Relaxed structures: amorphous Al73La27 oxynitride with 20% N

A learned potential made each cell by melting and quenching, and DFT then relaxed it at 0 K.

A cell of the glass, with its volume free (Al30La11N11O45), relaxed in r2SCAN+rVV10:
97
Lattice="10.8626 0 0 0 10.8626 0 0 0 10.8626" pbc="T T T"
O 7.504 2.233 0.192
O 1.781 0.53 0.251
Al 7.881 6.534 0.665
Al 8.406 0.832 0.836
Al 0.304 6.702 0.779
O 7.199 10.37 0.803
La 0.614 2.398 0.882
O 2.809 3.296 0.928
O 2.721 8.145 0.945
Al 7.067 3.735 0.976
O 3.592 5.699 1.146
O 5.339 3.622 1.209
O 4.125 10.405 1.282
O 9.424 6.585 1.395
O 6.698 6.459 1.931
Al 3.897 4.302 2.187
La 4.542 7.449 2.232
La 1.623 9.767 2.156
O 8.772 1.366 2.54
O 7.914 4.147 2.525
N 0.699 7.242 2.539
La 5.707 0.098 2.681
O 10.034 9.604 2.712
Al 9.806 7.806 2.765
N 0.804 1.259 2.975
Al 7.463 5.763 3.415
Al 10.093 0.352 3.501
Al 7.942 2.669 3.52
O 3.32 3.23 3.475
O 4.702 5.42 3.472
O 6.224 2.258 3.558
N 8.455 7.308 3.938
Al 2.194 1.854 4.021
Al 1.355 7.203 4.198
O 5.7 8.484 4.242
N 3.84 0.855 4.251
O 7.663 10.423 4.332
Al 4.7 2.519 4.397
O 2.026 8.917 4.389
Al 7.479 8.704 4.539
O 7.275 5.016 5.03
O 8.494 2.168 5.084
Al 4.02 5.377 5.095
N 2.264 5.854 5.09
O 10.538 10.795 5.216
O 1.656 2.697 5.532
O 0.161 7.701 5.518
Al 7.584 0.768 5.608
O 10.375 4.461 5.56
Al 0.719 9.425 5.552
O 4.711 3.744 5.705
Al 1.254 4.437 5.748
Al 4.428 0.136 5.796
Al 5.434 8.024 5.983
O 5.94 0.946 6.174
La 9.203 6.305 6.165
Al 6.167 4.626 6.342
O 7.176 8.566 6.366
N 5.045 6.283 6.481
O 4.316 9.28 6.521
La 10.306 2.224 6.722
O 3.385 0.683 7.055
O 8.328 0.433 7.173
O 1.459 9.444 7.154
La 1.957 6.954 7.368
N 1.508 4.598 7.601
Al 7.92 9.63 7.644
Al 3.06 9.974 7.66
La 2.829 2.68 7.954
N 6.663 3.98 7.988
O 9.395 8.974 8.212
O 10.648 6.548 8.266
O 0.856 1.525 8.377
O 8.154 6.346 8.432
La 6.476 1.531 8.734
O 9.668 3.884 8.707
Al 8.118 4.635 8.893
Al 0.243 4.933 8.912
O 6.724 9.929 8.891
La 5.491 6.05 9.004
Al 9.454 7.554 9.237
O 3.219 6.761 9.434
N 3.056 9.723 9.394
La 0.368 10.291 9.418
O 3.926 4.324 9.628
N 4.447 1.542 9.849
Al 3.525 8.285 10.302
O 7.955 7.871 10.414
Al 2.688 5.327 10.549
O 10.761 8.027 10.454
Al 6.745 9.155 10.456
Al 3.462 0.199 10.606
O 7.52 4.995 10.628
N 0.864 5.195 10.644
O 5.302 8.101 10.647
O 9.887 0.723 10.843
Al 4.232 3.018 10.81

A cell of the glass, with its volume free (Al32La12N12O48), relaxed in r2SCAN+rVV10:
104
Lattice="11.2456 0 0 0 11.2456 0 0 0 11.2456" pbc="T T T"
N 4.318 6.766 0.359
O 1.435 7.74 0.61
La 7.631 3.893 0.742
O 5.781 11.062 0.845
La 2.462 1.875 0.975
N 2.868 4.193 0.965
Al 4.433 5.136 1.219
O 9.711 5.941 1.228
Al 5.312 8.051 1.219
La 10.757 9.69 1.176
Al 4.162 10.628 1.379
O 8.319 9.705 1.496
O 0.262 2.743 1.56
La 0.835 5.144 1.815
O 10.083 0.324 2.121
Al 2.315 8.3 2.138
N 4.001 8.996 2.109
O 6.329 2.72 2.438
La 7.744 0.739 2.483
N 6.476 7.728 2.541
O 3.452 0.421 2.612
Al 10.819 1.737 2.83
O 1.305 9.642 2.763
Al 9.22 6.217 2.89
O 2.19 6.755 2.946
Al 7.828 8.815 2.95
O 9.299 2.643 3.07
N 4.849 5.213 3.068
O 7.772 5.247 3.283
O 9.295 7.919 3.413
Al 5.608 3.672 3.644
Al 6.349 6.31 3.598
Al 2.074 11.06 3.636
N 1.075 1.314 3.76
O 10.494 5.535 3.885
Al 3.198 5.689 3.938
O 7.433 10.085 4.133
N 1.979 4.364 4.363
La 4.818 8.972 4.522
O 7.544 1.428 4.796
Al 1.523 2.61 4.923
La 8.56 3.472 5.002
Al 0.381 4.917 5.059
O 3.662 6.892 5.139
O 6.471 7.182 5.11
O 2.673 10.374 5.133
O 6.062 3.874 5.294
O 11.082 3.25 5.497
Al 7.212 11.166 5.589
La 10.356 8.008 5.65
O 5.628 10.633 6.114
O 0.07 5.949 6.456
O 1.846 2.166 6.626
O 8.641 6.33 6.68
Al 6.994 7.043 6.75
O 1.183 8.55 6.806
Al 2.36 9.881 6.763
Al 5.473 4.266 6.919
O 3.714 4.33 7.021
O 3.867 8.959 7.099
O 8.115 11.161 7.086
La 2.955 6.68 7.165
Al 0.02 2.795 7.263
O 5.77 5.933 7.445
O 9.642 3.723 7.536
Al 9.896 5.498 7.604
O 9.703 8.989 7.581
Al 5.412 9.686 7.603
Al 2.711 3.132 7.835
N 6.802 8.513 7.821
O 10.806 1.307 8.101
O 6.274 3.231 8.091
O 1.093 3.932 8.196
Al 8.173 9.717 8.151
O 2.024 10.789 8.377
La 8.373 1.694 8.735
La 0.159 8.518 9.052
O 4.946 10.529 9.143
Al 0.63 0.478 9.227
N 10.573 6.219 9.165
N 3.527 2.781 9.423
Al 0.698 5.066 9.465
O 2.832 8.435 9.546
Al 5.366 2.922 9.604
Al 3.25 10.174 9.612
O 2.378 5.729 9.768
La 6.052 6.548 9.773
N 7.872 10.557 9.81
O 6.418 1.67 10.211
O 11.233 10.419 10.224
O 7.987 5.589 10.434
Al 6.191 11.166 10.358
O 0.848 1.68 10.464
Al 3.401 4.273 10.453
Al 9.509 6.391 10.722
Al 2.781 7.223 10.808
O 9.393 8.171 10.78
O 9.163 2.498 10.903
N 5.343 4.344 10.892
O 0.111 4.359 10.891
O 6.377 8.469 11.072
Al 7.961 9.217 11.06
Al 10.869 2.713 11.16
O 3.112 10.9 11.193

A cell of the glass, with its volume free (Al30La11N11O45), relaxed in r2SCAN+rVV10:
97
Lattice="10.7388 0 0 0 10.7388 0 0 0 10.7388" pbc="T T T"
Al 3.494 0.517 0.15
Al 10.054 8.976 0.207
La 6.712 9.791 0.162
O 7.617 5.634 0.292
O 1.733 3.974 0.73
O 3.764 2.103 0.861
Al 5.993 4.922 0.857
Al 8.585 4.35 1.035
O 7.028 3.486 1.242
Al 0.189 3.373 1.266
O 7.937 0.555 1.425
O 0.083 1.605 1.387
N 0.287 7.265 1.369
Al 4.24 8.726 1.505
O 10.557 9.85 1.665
N 3.821 10.509 1.795
O 5.177 5.969 1.987
O 5.93 8.587 1.996
Al 7.255 2.029 2.183
La 2.822 5.648 2.201
Al 1.109 8.73 2.216
O 2.805 8.03 2.292
Al 9.515 0.571 2.36
N 9.887 4.55 2.358
Al 4.086 1.768 2.604
Al 10.258 6.333 2.839
O 5.796 1.634 3.06
O 3.661 3.502 3.066
N 8.674 2.071 3.345
O 8.869 7.278 3.546
Al 3.229 10.166 3.47
La 6.249 7.071 3.627
O 1.508 9.646 3.733
Al 9.647 3.493 3.907
O 6.469 4.486 3.945
O 9.322 10.292 3.946
O 0.914 6.142 4
O 3.251 1.052 4.168
Al 4.777 4.174 4.254
O 4.272 9.113 4.405
O 0.428 2.81 4.518
Al 8.829 8.714 4.584
N 3.943 5.825 4.659
La 7.274 0.814 4.885
O 7.073 9.056 5.098
O 9.001 4.612 5.167
La 2.266 7.832 5.227
La 0.487 0.499 5.417
La 2.012 4.133 5.432
Al 7.296 4.303 5.463
O 4.381 3.132 5.663
Al 3.836 1.456 5.839
Al 5.312 9.309 5.833
O 9.794 8.368 5.998
O 7.16 2.748 6.215
Al 4.693 6.13 6.332
N 5.094 0.292 6.472
O 6.315 5.368 6.481
O 2.237 1.837 6.633
O 1.722 9.731 6.687
O 9.073 0.871 6.814
La 9.862 6.073 6.815
N 4.87 7.866 6.838
O 1.412 6.778 7.046
O 3.673 5.189 7.441
Al 8.149 2.198 7.583
N 0.95 4.221 7.807
Al 6.325 7.744 8.038
La 9.105 9.504 8.028
O 8.813 3.72 8.109
O 8.099 7.082 8.105
Al 5.742 0.246 8.213
Al 1.773 2.586 8.171
Al 2.115 5.603 8.166
La 5.466 3.842 8.298
N 6.795 9.483 8.446
O 6.763 1.684 8.596
La 2.553 9.021 8.698
O 3.255 2.787 9.045
Al 10.285 3.819 9.053
O 5.762 6.471 9.104
O 0.409 2.096 9.186
O 10.071 5.848 9.544
O 4.599 0.082 9.59
O 0.352 8.392 9.586
N 2.391 6.46 9.738
Al 8.422 6.628 9.803
Al 4.239 6.473 10.003
O 9.725 10.552 10.055
O 1.904 0.086 10.255
Al 0.698 6.792 10.341
Al 0.321 0.866 10.47
N 4.562 4.687 10.529
O 4.279 8.181 10.588
O 8.511 8.206 10.585
Al 3.242 3.468 10.661
O 9.701 3.543 10.712

A cell of the glass, with its volume free (Al31La11N12O45), relaxed in r2SCAN+rVV10:
99
Lattice="10.747 0 0 0 10.747 0 0 0 10.747" pbc="T T T"
Al 0.038 3.355 0.015
Al 2.675 7.491 0.006
O 1.632 2.244 0.082
O 7.715 10.553 0.094
Al 9.259 0.508 0.719
N 10.65 10.077 0.688
O 1.212 7.548 1.049
O 3.731 6.598 1.114
La 8.182 4.873 1.205
Al 4.866 5.176 1.232
La 6.886 8.258 1.228
O 3.465 3.967 1.26
Al 3.704 10.03 1.304
La 6.086 1.384 1.383
O 9.13 7.504 1.503
O 3.74 1.027 1.576
O 10.511 3.435 1.775
O 5.358 9.784 1.819
Al 0.783 9.077 1.891
O 6.078 3.816 2.002
O 8.504 1.4 2.069
O 6.105 6.303 2.223
La 1.995 2.078 2.503
O 2.417 9.636 2.538
La 2.265 6.116 2.963
Al 9.387 7.363 3.208
Al 10.481 4.027 3.431
N 9.454 5.551 3.453
O 0.049 8.492 3.456
O 0.017 0.578 3.617
Al 9.206 1.39 3.686
Al 5.66 3.936 3.748
O 1.449 4.045 3.835
O 7.922 8.191 3.833
O 4.219 4.944 3.98
O 5.504 2.204 4.08
O 3.539 7.672 4.15
Al 3.068 9.344 4.218
La 5.66 7.043 4.535
O 8.015 0.38 4.57
Al 0.173 9.889 4.631
N 9.45 3.015 4.688
O 4.53 10.166 4.778
Al 8.575 4.761 4.887
Al 4.488 1.147 4.98
N 6.755 4.645 5.126
Al 7.99 9.44 5.088
O 2.874 1.821 5.178
N 1.803 9.872 5.407
O 1.484 6.405 5.632
O 9.627 9.465 5.83
La 3.006 4.187 6.03
O 6.618 8.97 6.054
La 7.383 2.017 6.197
Al 1.911 0.744 6.31
O 9.25 5.596 6.253
Al 0.189 5.635 6.471
O 5.189 0.982 6.616
Al 10.413 2.821 6.646
Al 5.256 9.861 6.685
N 0.231 1.117 6.871
Al 6.281 4.9 6.908
N 0.949 4.101 7.1
O 4.77 5.795 7.06
La 1.786 8.165 7.133
O 3.969 8.822 7.302
Al 9.831 10.514 7.34
N 8.891 3.243 7.622
O 5.864 3.371 7.678
O 2.86 0.771 7.84
O 7.421 5.717 7.999
N 8.318 0.56 8.052
Al 9.096 4.953 8.24
O 10.632 6.172 8.254
Al 4.506 1.077 8.37
O 0.051 9.399 8.386
O 3.181 4.295 8.702
Al 1.498 5.194 8.748
N 5.536 10.334 8.723
Al 4.196 5.904 8.833
N 2.541 6.781 9.045
Al 6.986 7.063 9.022
O 7.894 8.547 8.972
Al 8.574 2.15 9.061
Al 4.39 8.947 9.067
Al 7.325 10.214 9.093
O 5.287 7.407 9.275
Al 5.74 3.395 9.432
La 1.279 0.299 9.65
O 4.415 2.236 9.752
O 9.459 4.44 10.006
O 7.168 2.651 10.116
La 10.002 7.82 10.118
O 5.264 4.939 10.151
O 9.847 1.794 10.278
O 1.288 4.553 10.346
Al 2.893 3.485 10.375
N 3.178 9.283 10.439
O 7.702 6.514 10.489

A cell of the glass, with its volume free (Al30La11N11O45), relaxed in r2SCAN+rVV10:
97
Lattice="10.8361 0 0 0 10.8361 0 0 0 10.8361" pbc="T T T"
O 4.4 2.436 0.021
O 10.249 3.939 0.03
Al 0.227 2.278 0.269
O 10.594 0.508 0.363
O 7.866 2.052 0.444
Al 4.338 0.561 0.474
Al 3.184 3.588 0.538
O 1.811 2.492 0.993
Al 8.877 3.327 1.021
La 1.085 6.175 1.04
N 3.374 7.197 1.345
N 2.787 10.668 1.271
La 10.322 9.295 1.497
La 6.729 9.696 1.636
La 6.021 3.393 1.689
O 5.508 0.933 1.877
O 10.06 2.416 1.982
Al 3.064 8.956 1.96
O 8.155 4.418 2.13
N 3.685 4.458 2.115
Al 1.838 1.054 2.205
O 10.468 6.671 2.749
O 1.422 8.576 2.653
Al 3.754 6.208 2.844
O 4.621 9.168 2.881
O 1.027 4.35 3.033
O 8.699 10.469 3.134
O 0.418 0.393 3.198
Al 9.615 1.179 3.169
Al 2.613 3.676 3.402
O 2.655 1.919 3.497
O 7.164 8.413 3.75
La 9.844 4.542 3.79
Al 0.729 7.473 3.925
La 4.61 0.694 4.023
O 6.062 3.033 4.043
O 5.056 6.579 4.025
O 2.395 6.641 4.066
Al 5.432 8.326 4.224
Al 8.558 9.187 4.512
N 9.058 2.125 4.619
Al 0.717 10.184 4.659
N 10.435 8.679 4.837
O 2.409 10.066 4.831
Al 7.3 2.368 5.116
N 3.179 4.054 5.149
Al 2.307 5.601 5.498
O 0.553 5.891 5.645
N 5.046 9.488 5.572
O 6.397 1.037 5.83
La 5.53 5.023 5.758
Al 10.1 1.669 6.032
O 10.719 0.037 6.113
Al 2.533 2.645 6.125
O 0.768 2.595 6.166
O 7.408 3.693 6.313
N 8.129 9.454 6.325
Al 3.399 10.058 6.259
O 3.488 1.165 6.357
Al 6.477 10.212 6.448
Al 9.928 9.241 6.716
O 3.133 6.04 7.079
Al 0.109 6.23 7.286
O 9.7 7.433 7.531
O 9.582 2.349 7.593
O 6.43 6.288 7.627
O 2.394 3.353 7.839
N 2.945 9.403 7.842
Al 8.053 3.23 7.893
Al 0.513 3.058 7.952
Al 2.952 7.618 8.085
La 4.966 1.785 8.235
O 4.963 4.212 8.221
O 10.728 4.729 8.197
O 6.034 10.011 8.194
O 1.236 7.131 8.333
Al 3.288 4.75 8.403
O 7.153 1.845 8.478
La 7.467 8.026 8.454
O 10.308 9.601 8.492
Al 6.274 5.159 9.059
Al 4.539 9.464 9.147
N 7.965 4.516 9.162
Al 10.732 7.974 9.221
N 4.315 7.594 9.289
O 0.605 2.033 9.367
O 3.815 0.348 9.53
La 8.646 0.531 9.616
Al 9.594 5.033 9.597
La 1.573 10.626 9.558
O 2.935 4.972 10.163
O 9.99 6.637 10.163
O 0.83 8.559 10.628
O 5.669 5.483 10.693
Al 4.237 6.522 10.72
O 8.343 9.341 10.77
O 5.284 9.849 10.808

A cell of the glass, with its volume free (Al32La12N12O48), relaxed in r2SCAN+rVV10:
104
Lattice="11.0412 0 0 0 11.0412 0 0 0 11.0412" pbc="T T T"
O 4.923 2.474 0.03
Al 1.38 7.252 0.15
La 4.291 8.543 0.141
O 3.217 0.199 0.535
O 2.271 3.762 0.517
Al 6.318 3.554 0.568
La 0.63 0.717 0.966
O 9.953 8.342 0.999
O 7.48 2.175 1.054
O 6.066 7.27 1.079
O 1.919 8.659 1.073
Al 3.822 3.247 1.177
O 9.471 0.002 1.299
O 7.557 4.727 1.256
O 4.985 4.548 1.434
O 0.686 6.175 1.426
Al 9.978 6.611 1.436
O 10.749 3.24 1.477
Al 1.078 4.425 1.674
O 5.874 10.93 1.842
Al 4.167 0.516 2
Al 5.472 6.057 2.187
Al 9.675 9.574 2.23
N 3.627 2.179 2.678
Al 7.658 2.1 2.795
Al 8.098 4.91 2.889
O 9.176 6.298 2.945
O 4.075 6.92 2.912
O 8.19 9.177 2.998
Al 6.886 10.308 3.143
O 3.554 10.39 3.239
La 1.977 8.573 3.281
O 0.56 1.457 3.448
N 1.32 4.086 3.448
Al 10.715 3.111 3.455
N 8.815 3.32 3.538
O 10.917 9.581 3.47
Al 2.073 2.407 3.632
O 6.139 2.504 3.602
O 6.573 5.548 3.62
O 7.758 0.648 3.906
O 5.976 9.299 4.223
Al 4.506 2.864 4.373
Al 3.978 6.354 4.545
La 7.517 7.575 4.638
O 4.235 4.632 4.729
Al 4.562 10.178 4.7
Al 6.659 1.658 5.184
O 2.886 2.33 5.23
O 2.424 6.966 5.152
O 5.313 0.564 5.437
O 10.659 3.31 5.406
Al 8.938 3.445 5.389
La 9.901 10.848 5.423
O 5.371 6.738 5.586
Al 5.964 4.864 5.656
O 8.111 4.975 5.805
O 5.729 3.06 5.895
La 1.59 4.558 6.041
N 3.603 9.595 6.067
O 8.179 2.039 6.202
N 9.133 7.722 6.507
Al 2.646 8.161 6.54
La 2.381 0.528 6.71
Al 10.912 7.632 6.872
Al 9.151 5.863 6.964
N 1.041 8.946 7.033
O 0.099 0.745 7.113
N 8.237 10.479 7.065
N 11.036 5.868 7.185
O 5.893 5.176 7.403
Al 5.327 6.846 7.493
O 6.557 8.128 7.522
O 3.468 7.026 7.599
Al 8.21 8.783 7.722
Al 8.225 1.114 7.783
La 5.489 10.318 7.763
O 3.89 1.026 8.429
La 5.212 3.158 8.516
N 2.996 4.273 8.615
O 8.907 5.48 8.636
O 6.72 1.195 8.67
Al 10.961 0.828 8.891
Al 1.142 9.172 8.911
O 9.354 1.608 9.073
Al 3.437 5.98 9.1
Al 10.638 5.893 9.166
O 2.759 9.823 9.23
O 5.092 6.7 9.356
O 8.513 8.603 9.487
N 1.407 1.632 9.737
O 0.267 4.364 9.736
N 0.349 7.577 9.67
Al 2.935 0.484 9.84
Al 1.797 3.489 9.764
N 10.982 10.292 9.825
O 6.874 4.021 9.991
O 5.743 9.857 10.024
La 7.236 6.45 10.2
Al 10.069 8.782 10.281
La 9.218 3.577 10.608
O 2.866 6.646 10.602
La 7.336 0.162 10.803
O 9.543 5.931 10.95
